Relaxed point defects in InGa3Sb3As (Pmn21)

Each is one defect in a periodic cell, named by the atoms that it adds and removes. Nearby atoms may have rearranged, and its site needn't be the most stable one. Unless it was free, the lattice is the bulk crystal's, which may come from another functional.

One As vacancy (As5Ga18In6Sb18, charge -3), loosely relaxed in r2SCAN+rVV10:
47
Lattice="0 7.4518 -7.0826 8.5683 0 -7.0826 -8.5683 -7.4518 -7.0826" pbc="T T T"
Sb -0.009 -1.071 -18.419
Ga -0.007 1.365 -16.903
As 0.005 -6.053 -15.103
Sb 6.342 4.946 -15.055
Sb 2.09 -2.42 -15.027
Sb -2.035 -2.312 -15.026
Sb 4.272 1.125 -14.871
Sb -4.207 1.27 -14.875
Ga -1.521 2.149 -14.436
In 0.129 -0.33 -14.331
Ga 1.688 2.044 -14.291
Ga -2.015 -4.91 -14.173
Ga -4.243 -1.229 -14.022
As 4.268 -1.453 -11.555
Sb -2.084 2.495 -11.619
Sb 2 2.496 -11.574
Sb -1.931 -5.01 -11.526
Sb 1.927 -5.02 -11.513
As -4.297 -1.393 -11.528
Sb 6.454 2.513 -11.49
As 4.277 6.051 -11.518
Sb -0.016 -1.096 -11.444
Ga -2.218 -2.492 -10.7
Ga 2.175 -2.507 -10.695
In 4.198 1.043 -10.659
Ga 2.223 4.972 -10.66
In -4.236 -6.331 -10.615
Ga -6.365 -2.431 -10.615
In -4.3 1.13 -10.622
Ga 6.366 5.025 -10.61
Ga -0.06 1.354 -10.397
Sb -2.182 -2.674 -8.015
Sb 2.131 -2.737 -7.997
Sb 2.271 4.944 -7.997
As 0.005 1.401 -7.929
Sb 4.281 1.143 -7.827
In -0.026 -1.127 -7.151
Ga -6.515 -4.953 -7.105
Ga -2.085 2.453 -7.08
Ga 2.066 2.47 -7.086
In 0.022 6.377 -7.064
Ga -4.247 -1.394 -6.994
Ga 4.198 -1.39 -6.912
Sb 2.07 2.52 -4.429
Sb -0.024 -1.189 -4.301
Ga -2.249 -2.524 -3.559
Ga -0.012 1.305 -3.399

One As vacancy (As5Ga18In6Sb18, charge +1), loosely relaxed in r2SCAN+rVV10:
47
Lattice="0 7.4518 -7.0826 8.5683 0 -7.0826 -8.5683 -7.4518 -7.0826" pbc="T T T"
Sb 0.031 -1.278 -18.413
Ga 0.078 1.137 -17.308
As -0.035 -6.063 -15.051
Sb 6.343 4.931 -15.059
Sb -2.064 -2.382 -15.002
Sb 2.088 -2.439 -15.005
Sb -4.466 1.118 -14.888
Sb 4.336 1.164 -14.936
In 0.078 -0.376 -14.549
Ga 2.054 2.376 -14.264
Ga -2.03 -4.948 -14.118
Ga -2.481 2.643 -14.091
Ga -4.269 -1.366 -13.99
As 4.302 -1.444 -11.559
Sb 0.027 -1.101 -11.61
Sb 2.088 2.518 -11.59
As -4.282 -1.471 -11.522
Sb -2.002 2.478 -11.523
Sb 6.511 2.48 -11.518
As 4.305 6.036 -11.502
Sb -1.957 -5.015 -11.409
Sb 2.049 -5.009 -11.418
Ga -2.153 -2.456 -10.76
Ga 2.203 -2.445 -10.72
In -4.231 1.023 -10.668
In 4.288 1.036 -10.653
Ga 2.243 5.004 -10.652
In -4.273 -6.366 -10.636
Ga -6.291 -2.545 -10.566
Ga 6.337 4.943 -10.58
Ga 0.093 1.264 -10.45
Sb -2.212 -2.441 -8.086
Sb 2.163 -2.546 -8.045
As 0.011 1.359 -7.989
Sb 2.232 4.892 -7.99
Sb 4.298 1.154 -7.817
Ga 2.042 2.427 -7.1
Ga -2.016 2.476 -7.081
In 0.01 6.369 -7.089
Ga -6.659 -4.942 -7.009
Ga -4.318 -1.316 -6.954
In 0 -1.092 -7.048
Ga 4.255 -1.355 -6.891
Sb 2.057 2.471 -4.448
Sb -0.002 -1.181 -4.245
Ga -2.22 -2.481 -3.565
Ga 0.008 1.3 -3.353

One As vacancy (As5Ga18In6Sb18, charge -1), loosely relaxed in r2SCAN+rVV10:
47
Lattice="0 7.4518 -7.0826 8.5683 0 -7.0826 -8.5683 -7.4518 -7.0826" pbc="T T T"
Sb -0.068 -1.014 -18.273
Ga -0.283 1.451 -16.928
As -0.01 -6.059 -15.065
Sb 6.39 4.898 -15.092
Sb 2.139 -2.478 -14.984
Sb -2.005 -2.294 -14.968
Sb 4.407 1.099 -14.933
Sb -4.337 1.221 -14.87
Ga -1.818 2.253 -14.726
In 0.28 -0.384 -14.267
Ga 1.915 2.023 -14.274
Ga -2.03 -4.906 -14.21
Ga -4.252 -1.28 -14.015
Sb -1.986 2.437 -11.825
Sb -2.085 -4.949 -11.551
Sb 2.046 2.487 -11.576
As 4.309 -1.471 -11.548
As -4.347 -1.393 -11.528
Sb 6.459 2.526 -11.471
As 4.279 6.058 -11.503
Sb 0.02 -1.127 -11.448
Sb 1.883 -5.04 -11.321
Ga 2.221 -2.497 -10.653
Ga -2.247 -2.433 -10.74
In -4.244 1.12 -10.702
Ga 2.227 4.981 -10.664
In -4.363 -6.325 -10.63
Ga -6.4 -2.423 -10.572
In 4.235 1.027 -10.638
Ga 6.328 5.021 -10.543
Ga -0.024 1.322 -10.445
Sb -2.153 -2.569 -8.073
Sb 2.194 -2.748 -7.976
As 0.03 1.381 -7.973
Sb 2.24 4.946 -7.98
Sb 4.293 1.124 -7.814
In 0.055 -1.128 -7.142
Ga 2.073 2.462 -7.116
Ga -6.621 -4.957 -6.961
Ga -4.227 -1.397 -6.963
Ga -2.011 2.45 -7.049
In 0.001 6.395 -7.001
Ga 4.26 -1.416 -6.912
Sb 1.994 2.561 -4.457
Sb 0.003 -1.166 -4.304
Ga -2.177 -2.56 -3.658
Ga -0.023 1.314 -3.376

One As vacancy (As5Ga18In6Sb18, charge -2, atomic moments summing to 0.6 μB), loosely relaxed in r2SCAN+rVV10:
47
Lattice="0 7.4518 -7.0826 8.5683 0 -7.0826 -8.5683 -7.4518 -7.0826" pbc="T T T"
Sb -0.036 -1.017 -18.327
Ga -0.118 1.465 -16.935
As -0.013 -6.048 -15.087
Sb 6.372 4.926 -15.066
Sb 2.085 -2.416 -14.993
Sb -2.031 -2.299 -14.993
Sb 4.377 1.094 -14.912
Sb -4.308 1.231 -14.88
Ga -1.692 2.118 -14.59
In 0.162 -0.313 -14.252
Ga 1.852 2.014 -14.315
Ga -2.036 -4.901 -14.203
Ga -4.268 -1.267 -14.022
Sb -2.022 2.472 -11.713
Sb -2.012 -4.979 -11.551
As 4.3 -1.448 -11.554
Sb 2.023 2.487 -11.592
As -4.326 -1.396 -11.529
Sb 6.465 2.533 -11.48
As 4.273 6.054 -11.509
Sb 1.934 -5.011 -11.444
Sb 0.001 -1.118 -11.423
Ga -2.241 -2.472 -10.714
Ga 2.216 -2.493 -10.673
In 4.223 1.048 -10.653
In -4.259 1.123 -10.672
Ga 2.222 4.97 -10.667
In -4.301 -6.327 -10.626
Ga -6.388 -2.416 -10.581
Ga 6.347 5.036 -10.57
Ga -0.035 1.336 -10.413
Sb -2.169 -2.678 -8.038
Sb 2.171 -2.749 -7.988
Sb 2.235 4.931 -7.989
As 0.02 1.372 -7.943
Sb 4.282 1.132 -7.822
Ga -6.578 -4.936 -7.056
In 0.003 -1.154 -7.149
Ga -2.033 2.456 -7.062
Ga 2.064 2.456 -7.093
Ga -4.23 -1.417 -6.982
In 0.013 6.401 -7.018
Ga 4.229 -1.404 -6.912
Sb 2.032 2.55 -4.436
Sb -0.01 -1.176 -4.302
Ga -2.21 -2.538 -3.602
Ga -0.015 1.311 -3.389

One As vacancy (As5Ga18In6Sb18, charge -4, atomic moments summing to 0.6 μB), loosely relaxed in r2SCAN+rVV10:
47
Lattice="0 7.4518 -7.0826 8.5683 0 -7.0826 -8.5683 -7.4518 -7.0826" pbc="T T T"
Sb -0.01 -1.056 -18.381
Ga 0.043 1.409 -16.791
As 0.022 -6.056 -15.091
Sb 6.345 4.956 -15.064
Sb 2.128 -2.451 -15.026
Sb -2.091 -2.409 -15.032
Sb -4.147 1.25 -14.869
Sb 4.151 1.208 -14.855
Ga 1.406 2.136 -14.441
Ga -1.398 2.198 -14.438
In 0.061 -0.482 -14.332
Ga -2.015 -4.936 -14.144
Ga -4.239 -1.246 -14.01
As 4.282 -1.428 -11.566
Sb -2.073 2.468 -11.626
Sb 1.988 2.478 -11.641
Sb -1.899 -5.032 -11.489
Sb 1.936 -5.007 -11.526
As -4.291 -1.402 -11.518
Sb 6.467 2.493 -11.516
As 4.277 6.028 -11.518
Sb -0.01 -1.131 -11.42
Ga -2.21 -2.507 -10.668
Ga 2.207 -2.497 -10.685
In 4.19 1.066 -10.658
Ga 2.216 4.927 -10.661
In -4.215 -6.359 -10.608
Ga -6.366 -2.441 -10.615
In -4.306 1.128 -10.604
Ga 6.373 4.997 -10.62
Ga -0.035 1.339 -10.409
Sb 2.18 -2.652 -7.993
Sb -2.205 -2.636 -7.986
Sb 2.26 4.961 -7.986
As -0.004 1.436 -7.941
Sb 4.3 1.169 -7.821
In -0.017 -1.096 -7.185
Ga -6.459 -4.976 -7.115
Ga -2.13 2.443 -7.116
Ga 2.067 2.483 -7.083
Ga -4.256 -1.313 -7.004
In 0.011 6.38 -7.036
Ga 4.217 -1.343 -6.918
Sb 2.084 2.5 -4.422
Sb -0.014 -1.201 -4.318
Ga -2.244 -2.534 -3.581
Ga -0.007 1.286 -3.391

One Sb vacancy (As6Ga18In6Sb17, charge +3), relaxed in r2SCAN+rVV10:
47
Lattice="0 7.4518 -7.0826 8.5683 0 -7.0826 -8.5683 -7.4518 -7.0826" pbc="T T T"
Sb -0.066 -1.121 -18.411
Ga -0.011 1.354 -17.452
As 0.006 -6.069 -15.108
Sb 6.377 4.974 -15.056
Sb -2.308 -2.549 -15.028
Sb 2.288 -2.531 -15.024
As -0.008 1.475 -15.004
Sb -4.284 1.173 -14.914
Sb 4.303 1.185 -14.851
In -0.019 -1.087 -14.669
Ga -2.053 -5.035 -14.252
Ga -2.1 2.492 -14.197
Ga 2.072 2.465 -14.174
Ga -4.352 -1.279 -14.015
Sb -2.037 -5.015 -11.596
Sb 2.031 -5.022 -11.578
As -4.445 -1.396 -11.556
As 4.417 -1.36 -11.557
Sb -2.145 2.48 -11.555
Sb 2.127 2.502 -11.539
Sb 6.505 2.518 -11.508
As 4.28 6.058 -11.505
Ga 2.241 5.01 -10.655
In -4.314 -6.37 -10.637
Ga -2.757 -2.773 -10.578
Ga -6.455 -2.476 -10.616
In -4.317 1.029 -10.556
In 4.324 1.082 -10.554
Ga 6.316 4.985 -10.623
Ga 2.788 -2.78 -10.531
Ga -0.005 1.827 -10.304
Sb -2.207 -2.501 -8.044
Sb 2.29 -2.529 -7.989
Sb 2.198 4.951 -8.005
As 0.002 1.456 -7.931
Sb 4.266 1.154 -7.776
Ga -6.533 -5.014 -7.154
In 0.038 -1.066 -7.211
Ga -2.069 2.524 -7.066
Ga 2.07 2.509 -7.073
In 0.014 6.402 -7.069
Ga -4.236 -1.279 -6.923
Ga 4.319 -1.299 -6.874
Sb 0.029 -1.19 -4.372
Sb 2.033 2.516 -4.433
Ga -2.139 -2.464 -3.548
Ga -0.003 1.279 -3.406

One Sb vacancy (As6Ga18In6Sb17, charge -3), relaxed in r2SCAN+rVV10:
47
Lattice="0 7.4518 -7.0826 8.5683 0 -7.0826 -8.5683 -7.4518 -7.0826" pbc="T T T"
Sb -0.001 -1.1 -18.454
Ga 0.033 1.403 -17.555
As 0.002 1.528 -15.098
Sb 6.328 4.949 -15.081
As -0.018 -5.999 -15.012
Sb -2.154 -2.396 -15.041
Sb 2.156 -2.423 -15.038
Sb -4.287 1.218 -14.876
Sb 4.27 1.218 -14.902
Ga -2.085 -4.885 -14.156
Ga 2.067 2.543 -14.08
Ga -4.296 -1.278 -13.984
In 0.007 -0.86 -13.979
Ga -2.062 2.538 -14.047
Sb -2.047 -4.804 -11.495
Sb 2.101 -4.818 -11.498
As 4.314 -1.352 -11.479
As -4.295 -1.323 -11.502
Sb 6.517 2.563 -11.509
As 4.258 6.068 -11.515
Ga 0.011 -1.297 -11.395
Sb 1.747 2.306 -11.45
Sb -1.698 2.372 -11.409
In -4.164 1.221 -10.677
In 4.212 1.189 -10.69
Ga 2.194 4.863 -10.696
In -4.269 -6.319 -10.623
Ga -6.331 -2.388 -10.611
Ga 2.159 -2.26 -10.631
Ga -2.147 -2.227 -10.595
Ga 6.342 5.051 -10.627
As -0.026 1.437 -8.217
Sb 2.229 4.936 -7.999
Sb -2.246 -2.459 -7.931
Sb 2.206 -2.443 -7.949
Sb 4.277 1.248 -7.821
Ga -6.526 -4.909 -7.072
In -0.025 -0.933 -7.08
Ga -1.989 2.448 -7.106
Ga 1.93 2.445 -7.099
In -0.008 6.389 -7.122
Ga -4.316 -1.252 -6.873
Ga 4.285 -1.239 -6.918
Sb 2.046 2.565 -4.413
Sb -0.005 -1.139 -4.242
Ga -2.218 -2.554 -3.616
Ga -0.007 1.357 -3.316

One Sb vacancy (As6Ga18In6Sb17, charge +1), relaxed in r2SCAN+rVV10:
47
Lattice="0 7.4518 -7.0826 8.5683 0 -7.0826 -8.5683 -7.4518 -7.0826" pbc="T T T"
Sb 0.045 -1.198 -18.419
Ga 0.548 1.302 -17.572
As -0.007 -6.112 -15.073
Sb 2.223 -2.481 -15.065
As 0.071 1.431 -15.102
Sb 6.352 4.946 -15.063
Sb -2.211 -2.514 -15.035
Sb 4.276 1.18 -14.991
Sb -4.199 1.084 -14.87
In -0.008 -1.033 -14.199
Ga -2.016 2.489 -14.168
Ga -2.018 -4.971 -14.121
Ga 2.091 2.403 -14.097
Ga -4.304 -1.391 -13.92
As 4.296 -1.398 -11.555
Sb -1.753 -5.004 -11.474
As -4.326 -1.344 -11.471
Sb -2.384 2.445 -11.517
Sb 1.955 2.507 -11.468
Sb 6.505 2.501 -11.528
As 4.311 6.035 -11.51
Sb -0.067 -1.112 -11.38
Ga -6.313 -2.542 -10.686
Ga -2.252 -2.488 -10.658
In -5.055 1.253 -10.733
In -4.118 -6.376 -10.64
In 4.246 1.107 -10.606
Ga 2.253 4.994 -10.637
Ga 6.356 4.984 -10.613
Ga 2.23 -2.04 -10.48
Ga -0.195 1.379 -10.424
Sb -2.223 -2.511 -7.991
As -0.022 1.4 -7.967
Sb 2.238 4.907 -7.989
Sb 2.228 -2.542 -7.915
Sb 4.325 1.168 -7.786
Ga -6.451 -5.035 -7.556
In -0.016 -1.075 -7.094
Ga 2.056 2.439 -7.123
Ga -2.079 2.475 -7.106
In 0.028 6.321 -7.064
Ga -4.277 -1.265 -6.95
Ga 4.303 -1.3 -6.897
Sb 2.128 2.427 -4.46
Sb -0.013 -1.233 -4.276
Ga -2.24 -2.523 -3.553
Ga 0.02 1.256 -3.403

One Sb vacancy (As6Ga18In6Sb17, charge -1), loosely relaxed in r2SCAN+rVV10:
47
Lattice="0 7.4518 -7.0826 8.5683 0 -7.0826 -8.5683 -7.4518 -7.0826" pbc="T T T"
Sb 0.066 -1.211 -18.455
Ga 0.684 1.308 -17.651
As 0.052 1.443 -15.161
Sb 6.393 4.964 -15.083
As 0.107 -5.981 -14.988
Sb -2.209 -2.52 -15.035
Sb 4.298 1.212 -14.94
Sb -4.433 1.255 -14.773
In 0.075 -1.044 -14.306
Ga -2.089 2.438 -14.226
Ga -2.017 -5.025 -14.144
Ga 2.055 2.436 -14.126
Ga -4.264 -1.261 -13.976
Ga 1.873 -4.775 -13.445
As 4.273 -1.418 -11.602
Sb -1.729 -5.069 -11.472
As -4.285 -1.383 -11.511
Sb -0.066 -1.145 -11.459
Sb -2.374 2.429 -11.536
Sb 1.951 2.526 -11.487
Sb 6.527 2.485 -11.519
As 4.291 6.059 -11.52
Ga 2.181 -2.415 -10.788
Ga -6.283 -2.547 -10.693
Ga -2.226 -2.538 -10.703
In -4.998 1.168 -10.678
In 4.231 1.088 -10.65
Ga 2.233 5.014 -10.627
Ga 6.34 4.99 -10.614
In -4.145 -6.346 -10.543
Ga -0.178 1.348 -10.464
Sb 2.24 -2.581 -8.072
Sb -6.319 -2.598 -8.011
Sb -2.221 -2.518 -8.02
As -0.008 1.377 -8
Sb 2.254 4.939 -7.976
Sb 4.305 1.149 -7.825
In 0.014 -1.116 -7.142
Ga 2.057 2.445 -7.148
Ga -2.042 2.484 -7.102
In 0.037 6.424 -7.103
Ga -4.312 -1.263 -7.007
Ga 4.286 -1.331 -6.941
Sb 2.131 2.422 -4.489
Sb -0.017 -1.18 -4.29
Ga -2.248 -2.516 -3.596
Ga 0.05 1.319 -3.31

One Sb vacancy (As6Ga18In6Sb17, charge -2, atomic moments summing to 0.5 μB), loosely relaxed in r2SCAN+rVV10:
47
Lattice="0 7.4518 -7.0826 8.5683 0 -7.0826 -8.5683 -7.4518 -7.0826" pbc="T T T"
Sb -0.012 -1.116 -18.453
Ga 0.03 1.389 -17.574
As -0.01 1.516 -15.117
Sb 6.338 4.96 -15.071
As -0.009 -5.991 -15.008
Sb -2.153 -2.401 -15.037
Sb 2.168 -2.415 -15.031
Sb -4.284 1.223 -14.864
Sb 4.287 1.232 -14.868
Ga -2.073 -4.889 -14.159
Ga -2.059 2.553 -14.078
Ga 2.033 2.554 -14.146
Ga -4.285 -1.272 -13.981
In 0.011 -0.864 -13.996
Sb -2.062 -4.825 -11.503
Sb 2.115 -4.838 -11.504
As 4.322 -1.386 -11.485
As -4.29 -1.334 -11.498
Sb -1.664 2.385 -11.45
Sb 1.726 2.397 -11.493
Sb 6.459 2.551 -11.521
As 4.246 6.065 -11.505
Ga 0.002 -1.321 -11.403
Ga 2.169 4.931 -10.657
In -4.284 -6.322 -10.609
Ga -6.34 -2.386 -10.608
Ga -2.158 -2.262 -10.61
Ga 2.157 -2.284 -10.647
In 4.161 1.136 -10.644
In -4.164 1.186 -10.642
Ga 6.33 5.041 -10.627
As 0.029 1.424 -8.204
Sb 2.208 -2.43 -7.962
Sb 2.234 4.945 -7.973
Sb -2.231 -2.445 -7.945
Sb 4.283 1.237 -7.795
Ga -6.518 -4.906 -7.075
In -0.013 -0.94 -7.077
Ga -1.959 2.459 -7.124
Ga 1.956 2.453 -7.078
In -0.003 6.401 -7.115
Ga -4.298 -1.253 -6.878
Ga 4.284 -1.252 -6.905
Sb 2.029 2.567 -4.401
Sb -0.011 -1.108 -4.248
Ga -2.188 -2.542 -3.6
Ga -0.039 1.375 -3.309

One Ga vacancy (As6Ga17In6Sb18, charge -3), loosely relaxed in r2SCAN+rVV10:
47
Lattice="0 7.4518 -7.0826 8.5683 0 -7.0826 -8.5683 -7.4518 -7.0826" pbc="T T T"
Sb -0.043 -0.918 -18.344
As -0.024 1.476 -15.283
As 0.014 -6.044 -15.064
Sb -2.192 -2.517 -15.065
Sb 2.184 -2.499 -15.095
Sb 6.36 4.97 -15.055
Sb -4.282 1.186 -14.906
Sb 4.241 1.196 -14.934
In -0.007 -0.925 -14.204
Ga -1.989 2.441 -14.169
Ga 1.934 2.453 -14.178
Ga -2.028 -4.963 -14.051
Ga -4.268 -1.292 -13.993
As 4.291 -1.431 -11.558
Sb 1.74 -5.061 -11.453
As -4.291 -1.426 -11.516
Sb -2.088 2.485 -11.501
Sb 2.054 2.503 -11.505
Sb 6.509 2.479 -11.532
As 4.299 6.05 -11.482
Sb -1.685 -5.14 -11.408
Sb -0.003 -1.186 -11.361
In -4.135 -6.301 -10.674
Ga -2.222 -2.614 -10.732
Ga 2.24 -2.576 -10.712
Ga -6.438 -2.419 -10.716
In -4.426 1.128 -10.717
Ga 6.431 4.998 -10.683
In 4.281 1.045 -10.621
Ga 2.248 4.986 -10.614
Ga -0.013 1.292 -10.437
Sb -2.241 -2.53 -8.024
Sb 2.24 -2.519 -8.006
As -0.012 1.402 -7.966
Sb 2.21 4.946 -7.958
Sb 4.314 1.174 -7.795
In -0.014 -1.1 -7.126
Ga -2.094 2.473 -7.111
Ga 2.05 2.46 -7.084
Ga -6.505 -4.953 -7.008
Ga -4.3 -1.291 -6.966
In 0.003 6.399 -6.977
Ga 4.265 -1.302 -6.876
Sb 2.099 2.489 -4.428
Sb 0.009 -1.184 -4.286
Ga -2.223 -2.477 -3.564
Ga 0.026 1.302 -3.359

One Ga vacancy (As6Ga17In6Sb18, charge -2, atomic moments summing to 0.6 μB), loosely relaxed in r2SCAN+rVV10:
47
Lattice="0 7.4518 -7.0826 8.5683 0 -7.0826 -8.5683 -7.4518 -7.0826" pbc="T T T"
Sb 0.029 -0.895 -18.366
As -0.026 1.478 -15.302
As 0 -6.06 -15.093
Sb -2.184 -2.514 -15.065
Sb 2.182 -2.501 -15.083
Sb 6.359 4.953 -15.053
Sb -4.273 1.188 -14.897
Sb 4.234 1.174 -14.913
In -0.002 -0.922 -14.207
Ga -1.974 2.448 -14.158
Ga 1.932 2.434 -14.164
Ga -2.018 -4.97 -14.056
Ga -4.262 -1.301 -14
Sb 1.734 -5.093 -11.489
As -4.284 -1.439 -11.523
As 4.252 -1.449 -11.539
Sb -2.12 2.487 -11.495
Sb 2.043 2.511 -11.499
Sb 6.515 2.509 -11.532
As 4.312 6.066 -11.499
Sb -1.637 -5.118 -11.411
Sb -0.025 -1.164 -11.366
In -4.12 -6.296 -10.658
Ga -2.227 -2.602 -10.722
Ga 2.174 -2.561 -10.678
Ga -6.414 -2.43 -10.702
In -4.434 1.088 -10.683
Ga 6.434 5.046 -10.665
In 4.279 1.058 -10.62
Ga 2.248 5.006 -10.62
Ga -0.028 1.315 -10.423
Sb -2.242 -2.53 -8.021
Sb 2.231 -2.53 -7.99
As -0.011 1.402 -7.961
Sb 2.22 4.946 -7.97
Sb 4.317 1.176 -7.795
Ga -6.525 -4.978 -7.052
In -0.018 -1.1 -7.126
Ga -2.095 2.459 -7.107
Ga 2.054 2.459 -7.093
In 0.01 6.385 -6.999
Ga -4.3 -1.312 -6.943
Ga 4.274 -1.306 -6.89
Sb 2.114 2.494 -4.442
Sb -0.005 -1.184 -4.293
Ga -2.241 -2.47 -3.554
Ga 0.032 1.307 -3.383

One In vacancy (As6Ga18In5Sb18, charge -3), relaxed in r2SCAN+rVV10:
47
Lattice="0 7.4518 -7.0826 8.5683 0 -7.0826 -8.5683 -7.4518 -7.0826" pbc="T T T"
Sb 0.006 -1.184 -18.407
Ga 0.013 1.322 -17.433
Sb 6.353 4.947 -15.068
As 0.015 -6.037 -15.041
Sb 1.865 -2.346 -14.956
As 0.014 1.106 -14.982
Sb -1.869 -2.345 -14.939
Sb 4.252 1.163 -14.903
Sb -4.255 1.163 -14.848
Ga -1.931 2.44 -14.273
Ga 1.926 2.439 -14.262
Ga -2.058 -4.857 -14.22
Ga -4.145 -1.373 -14.016
Sb -0.013 -1.143 -11.69
As 4.242 -1.436 -11.55
Sb -2.042 2.482 -11.569
Sb 2.023 2.484 -11.563
Sb -2.04 -4.944 -11.533
Sb 2.038 -4.939 -11.549
As -4.266 -1.443 -11.517
Sb 6.493 2.506 -11.507
As 4.309 6.029 -11.494
Ga -2.117 -2.416 -10.666
Ga 2.114 -2.42 -10.679
In -4.291 1.068 -10.664
In 4.256 1.05 -10.651
In -4.256 -6.371 -10.591
Ga 2.246 4.956 -10.645
Ga -6.298 -2.464 -10.498
Ga -0.008 1.196 -10.472
Ga 6.347 4.971 -10.486
Sb -2.271 -2.504 -7.995
Sb 2.209 -2.511 -7.998
As -0.008 1.413 -7.982
Sb 2.266 4.947 -7.978
Sb 4.299 1.175 -7.809
Ga -6.486 -4.863 -7.161
In -0.037 -1.077 -7.101
Ga -2.087 2.46 -7.099
Ga 2.047 2.472 -7.087
In 0.029 6.386 -7.056
Ga -4.432 -1.365 -6.976
Ga 4.267 -1.309 -6.891
Sb 2.072 2.516 -4.418
Sb -0.007 -1.185 -4.262
Ga -2.259 -2.495 -3.581
Ga 0.006 1.307 -3.344

One In vacancy (As6Ga18In5Sb18, charge -2, atomic moments summing to 0.6 μB), relaxed in r2SCAN+rVV10:
47
Lattice="0 7.4518 -7.0826 8.5683 0 -7.0826 -8.5683 -7.4518 -7.0826" pbc="T T T"
Sb 0.012 -1.177 -18.422
Ga 0.002 1.322 -17.445
Sb 6.364 4.94 -15.073
As 0.041 -6.05 -15.05
Sb -1.9 -2.388 -14.966
Sb 1.847 -2.353 -14.962
As -0.016 1.133 -14.998
Sb -4.26 1.179 -14.861
Sb 4.256 1.155 -14.893
Ga -1.95 2.446 -14.255
Ga -2.013 -4.918 -14.193
Ga 1.939 2.412 -14.234
Ga -4.13 -1.337 -13.992
Sb -0.005 -1.132 -11.712
Sb -2.045 2.488 -11.564
Sb 2.015 2.483 -11.552
Sb -2.043 -4.935 -11.526
Sb 2.038 -4.933 -11.538
As -4.266 -1.431 -11.505
As 4.238 -1.435 -11.547
Sb 6.495 2.509 -11.502
As 4.304 6.036 -11.505
Ga -2.123 -2.399 -10.668
Ga 2.103 -2.411 -10.671
In -4.294 1.081 -10.65
In 4.251 1.056 -10.656
In -4.272 -6.365 -10.603
Ga 2.241 4.964 -10.646
Ga -6.313 -2.465 -10.505
Ga -0.02 1.196 -10.464
Ga 6.344 4.986 -10.515
Sb -2.28 -2.503 -8.001
Sb 2.204 -2.521 -7.992
As -0.001 1.41 -7.982
Sb 2.308 4.944 -7.982
Sb 4.311 1.174 -7.821
Ga -6.478 -4.867 -7.146
In -0.04 -1.082 -7.093
Ga -2.077 2.456 -7.089
Ga 2.059 2.463 -7.091
In 0.047 6.369 -7.07
Ga -4.441 -1.372 -6.961
Ga 4.278 -1.323 -6.897
Sb 2.066 2.522 -4.429
Sb -0.011 -1.181 -4.259
Ga -2.264 -2.488 -3.579
Ga 0.007 1.311 -3.348

One interstitial As atom (As7Ga18In6Sb18, charge +1), relaxed in r2SCAN+rVV10:
49
Lattice="0 7.4518 -7.0826 8.5683 0 -7.0826 -8.5683 -7.4518 -7.0826" pbc="T T T"
Sb 1.989 1.438 -18.981
Sb 0.02 -1.219 -18.299
Ga -0.041 1.314 -17.41
As -0.096 -6.106 -15.156
Sb -2.255 -2.519 -15.078
Sb 6.37 5.006 -15.068
Sb -4.172 1.086 -14.997
As -0.012 1.442 -14.987
Sb 2.203 -2.496 -14.868
Sb 4.26 1.268 -14.92
Ga -2.065 -4.963 -14.192
Ga -2.086 2.532 -14.158
Ga 2.029 2.543 -14.191
In -0.099 -1.04 -14.132
Ga -4.295 -1.334 -13.948
As 3.196 -3.682 -12.437
Sb -1.995 -4.965 -11.55
Sb 6.536 2.586 -11.588
As 4.281 6.018 -11.59
As -4.19 -1.562 -11.486
As 4.4 -1.089 -11.484
Sb -2.17 2.619 -11.523
Sb 2.024 2.579 -11.539
Sb -0.089 -1.041 -11.341
Ga 2.248 -2.119 -10.791
In -4.214 -6.423 -10.728
Ga -6.267 -2.55 -10.605
Ga -2.152 -2.546 -10.591
In -4.171 0.916 -10.593
In 4.315 1.35 -10.56
Ga 2.234 5.037 -10.642
Ga 6.317 4.991 -10.647
Ga -0.069 1.445 -10.448
Sb 2.215 -2.508 -8.142
Sb -2.238 -2.461 -7.958
As -0.002 1.452 -7.983
Sb 2.21 4.981 -7.975
Sb 4.257 1.205 -7.775
Ga -6.509 -5.212 -7.398
In 0.037 -1.043 -7.16
Ga -2.066 2.534 -7.15
Ga 2.028 2.526 -7.079
Ga 4.241 -1.313 -6.98
In 0.017 6.39 -6.987
Ga -4.235 -1.155 -6.864
Sb 2.081 2.45 -4.413
Sb 0.021 -1.161 -4.343
Ga -2.213 -2.34 -3.55
Ga -0.041 1.287 -3.444

One interstitial As atom (As7Ga18In6Sb18, charge +3), loosely relaxed in r2SCAN+rVV10:
49
Lattice="0 7.4518 -7.0826 8.5683 0 -7.0826 -8.5683 -7.4518 -7.0826" pbc="T T T"
Sb -0.008 -1.278 -18.425
Ga 0.007 1.189 -17.57
As -0.108 -6.078 -15.103
Sb -2.23 -2.538 -15.061
As 0.195 1.232 -15.113
Sb 2.285 -2.483 -15.05
Sb 4.351 1.424 -14.978
Sb 6.345 5.007 -15.041
Sb -4.264 1.183 -14.831
Ga -2.137 -5.01 -14.188
Ga -1.803 2.301 -14.228
Ga 2.06 2.513 -14.165
In -0.032 -1.168 -14.047
Ga -4.276 -1.345 -13.94
As 4.281 -1.552 -11.58
Sb -2.069 2.45 -11.562
Sb -2.055 -5.04 -11.526
Sb 2.079 -4.955 -11.548
As -4.303 -1.496 -11.497
Sb 2.054 2.464 -11.531
Sb 6.482 2.46 -11.534
As 4.278 6.02 -11.459
Sb -0.078 -1.212 -11.244
Ga -6.335 -2.58 -10.679
In -4.287 0.985 -10.668
In -4.288 -6.4 -10.59
Ga -2.291 -2.589 -10.641
Ga 2.178 -2.471 -10.602
In 4.275 1.048 -10.637
Ga 2.256 4.939 -10.61
Ga 6.315 4.931 -10.625
Ga 0.036 1.274 -10.413
Sb 2.199 -2.484 -7.96
As 0.005 1.396 -7.974
Sb 2.242 4.934 -7.973
Sb -2.233 -2.571 -7.936
Sb 4.254 1.107 -7.831
Ga -6.688 -5.053 -7.131
Ga 2.063 2.453 -7.116
Ga -1.963 2.569 -7.083
In 0.029 6.378 -7.078
Ga -4.27 -0.964 -6.963
In 0.015 -1.045 -7
Ga 4.264 -1.317 -6.832
As -4.254 -3.682 -6.243
Sb 2.05 2.411 -4.451
Sb 0.014 -1.228 -4.221
Ga -2.186 -2.513 -3.518
Ga -0.028 1.26 -3.39
